Relaxed structures: P63/mcm Ta5N6(0001) on R-3c InF3(0001)

2 cells of Ta5N6(0001) on 2 of InF3(0001), with [11-20] along [11-20]; the film is strained by −1.8% and −1.8% in the plane and +1.4% along its normal. The learned potential PET-MAD placed the film on the substrate, for up to three pairs of terminations. DFT then relaxed up to 6 Å on each side of the interface, with the rest of the substrate held and the rest of the film rigid, and the same atoms of each slab alone.

The interface (48 F, 16 In, 36 N and 30 Ta atoms), relaxed in r2SCAN+rVV10:
130
Lattice="-2.5413 4.4017 0 -7.6241 -4.4017 0 0 0 48" pbc="T T F"
F -7.574 -0.059 6.933
F -2.084 1.088 7.034
F -2.796 3.577 7.039
F -6.876 -2.542 7.192
F -5.333 1.786 7.172
F -4.351 -0.766 7.348
In -8.661 -1.655 7.784
In -4.901 -2.673 7.939
In -2.245 -0.776 7.882
F -8.604 -0.086 9.285
F -0.878 1.467 9.444
F -3.448 3.019 9.432
F -5.869 -1.537 9.473
F -3.274 -0.027 9.578
F -6.116 1.396 9.55
In -5.061 -0.015 10.657
In -0.014 0.021 10.702
F -6.756 -2.97 11.904
F -4.277 -1.467 11.904
F -6.756 0.036 11.904
F -1.673 0.036 11.904
F -4.215 1.431 11.904
F -1.736 2.934 11.904
In -5.083 -2.934 13.139
In -2.541 1.467 13.139
F -5.951 -1.503 14.374
F -8.43 0 14.374
F -3.347 0 14.374
F -5.951 1.503 14.374
F -0.868 1.503 14.374
F -3.409 2.898 14.374
In -7.624 -1.467 15.61
In -2.541 -1.467 15.61
F -6.819 -2.934 16.845
F -9.297 -1.431 16.845
F -4.215 -1.431 16.845
F -6.756 -0.036 16.845
F -1.673 -0.036 16.845
F -4.277 1.467 16.845
In -5.083 0 18.08
In 0 0 18.08
F -5.888 -1.467 19.315
F -8.492 0.036 19.315
F -3.409 0.036 19.315
F -5.951 1.431 19.315
F -0.868 1.431 19.315
F -3.347 2.934 19.315
In -5.086 -2.911 20.548
In -2.534 1.427 20.526
F -4.056 -1.487 21.653
F -1.728 0.001 21.841
F -4.191 1.419 21.76
F -1.787 2.934 21.765
F -6.734 -2.763 21.853
F -6.905 0.042 21.869
In -7.811 -1.416 23.028
In -5 2.834 23.031
F -4.229 -2.098 24.139
F -8.383 0.168 24.323
F -1.011 1.606 24.332
F -3.295 2.719 24.291
F -2.87 0.033 24.375
F -6.476 -1.656 24.603
In -5.107 0.215 24.843
Ta -5.25 -2.923 25.834
Ta -2.413 1.572 25.837
N -4.37 -1.427 26.825
N -4.163 1.504 26.837
N -9.344 -1.417 26.936
N -6.826 0.114 26.878
N -1.69 0.131 26.926
N -6.788 -2.92 26.967
Ta -5.999 -1.365 28.229
Ta -3.421 0.017 28.195
Ta -5.913 1.561 28.182
Ta -3.454 3.027 28.215
Ta -8.451 -2.854 28.27
Ta -8.501 0.013 28.258
N -6.782 -2.88 29.611
N -4.277 -1.413 29.557
N -6.79 0.1 29.576
N -1.728 0.066 29.591
N -4.253 1.511 29.558
N -1.743 2.99 29.602
Ta -5.1 -2.865 30.81
Ta -5.106 0.059 30.824
Ta -2.575 1.521 30.798
Ta -0.035 0.058 30.852
N -5.93 -1.407 32.104
N -8.509 0.082 32.104
N -3.427 0.082 32.104
N -5.968 1.507 32.102
N -0.886 1.507 32.102
N -3.389 2.995 32.104
Ta -6.824 -2.842 33.451
Ta -9.302 -1.407 33.451
Ta -4.219 -1.407 33.451
Ta -6.824 0.029 33.452
Ta -1.741 0.029 33.452
Ta -4.282 1.56 33.451
N -5.93 -1.407 34.799
N -8.508 0.08 34.799
N -3.425 0.08 34.799
N -5.971 1.507 34.801
N -0.888 1.507 34.801
N -3.389 2.995 34.799
Ta -7.653 -4.34 36.11
Ta -5.113 -2.873 36.104
Ta -5.112 0.062 36.11
Ta -2.571 1.529 36.104
N -6.789 -2.881 37.39
N -4.277 -1.416 37.39
N -6.807 0.075 37.391
N -1.724 0.075 37.391
N -4.248 1.521 37.39
N -1.736 2.986 37.39
Ta -8.456 -2.858 38.724
Ta -5.993 -1.374 38.724
Ta -8.509 0.014 38.723
Ta -3.427 0.014 38.723
Ta -5.915 1.543 38.724
Ta -3.451 3.027 38.724
N -6.759 -2.883 40.088
N -4.296 -1.444 40.09
N -6.821 0.11 40.095
N -1.738 0.11 40.095
N -4.217 1.519 40.088
N -1.754 2.958 40.09
Ta -5.115 -2.872 41.028
Ta -2.573 1.53 41.028

The strained slab of P63/mcm Ta5N6(0001) alone (36 N and 30 Ta atoms), relaxed in r2SCAN+rVV10:
66
Lattice="-2.5413 4.4017 0 -7.6241 -4.4017 0 0 0 28.8" pbc="T T F"
Ta -5.111 -2.931 6.872
Ta -2.569 1.471 6.872
N -6.772 -2.944 7.807
N -4.292 -1.485 7.805
N -6.812 0.038 7.806
N -1.729 0.038 7.806
N -4.231 1.458 7.807
N -1.75 2.917 7.805
Ta -8.445 -2.914 9.163
Ta -5.999 -1.426 9.165
Ta -8.51 -0.051 9.162
Ta -3.427 -0.051 9.162
Ta -5.904 1.488 9.163
Ta -3.457 2.976 9.165
N -6.781 -2.948 10.516
N -4.284 -1.478 10.511
N -6.805 0.029 10.51
N -1.723 0.029 10.51
N -4.24 1.453 10.516
N -1.743 2.924 10.511
Ta -5.104 -2.93 11.761
Ta -5.118 0.001 11.788
Ta -0.035 0.001 11.788
Ta -2.563 1.471 11.761
N -5.932 -1.462 13.053
N -8.512 0.027 13.053
N -3.429 0.027 13.053
N -5.971 1.452 13.051
N -0.888 1.452 13.051
N -3.391 2.939 13.053
Ta -6.826 -2.897 14.4
Ta -9.304 -1.462 14.4
Ta -4.222 -1.462 14.4
Ta -6.827 -0.026 14.4
Ta -1.744 -0.026 14.4
Ta -4.285 1.505 14.4
N -5.933 -1.462 15.748
N -8.51 0.025 15.748
N -3.427 0.024 15.748
N -5.973 1.452 15.75
N -0.89 1.452 15.75
N -3.391 2.94 15.748
Ta -5.115 -2.928 17.053
Ta -5.114 0.006 17.059
Ta -0.032 0.007 17.059
Ta -2.574 1.473 17.053
N -6.792 -2.936 18.339
N -4.279 -1.471 18.339
N -6.809 0.02 18.34
N -1.726 0.02 18.34
N -4.25 1.466 18.339
N -1.738 2.93 18.339
Ta -8.458 -2.914 19.673
Ta -5.995 -1.43 19.673
Ta -8.512 -0.041 19.672
Ta -3.429 -0.041 19.672
Ta -5.917 1.488 19.673
Ta -3.454 2.972 19.673
N -6.761 -2.938 21.037
N -4.298 -1.499 21.039
N -6.823 0.055 21.044
N -1.74 0.055 21.044
N -4.22 1.464 21.037
N -1.757 2.903 21.039
Ta -5.117 -2.927 21.977
Ta -2.576 1.475 21.977
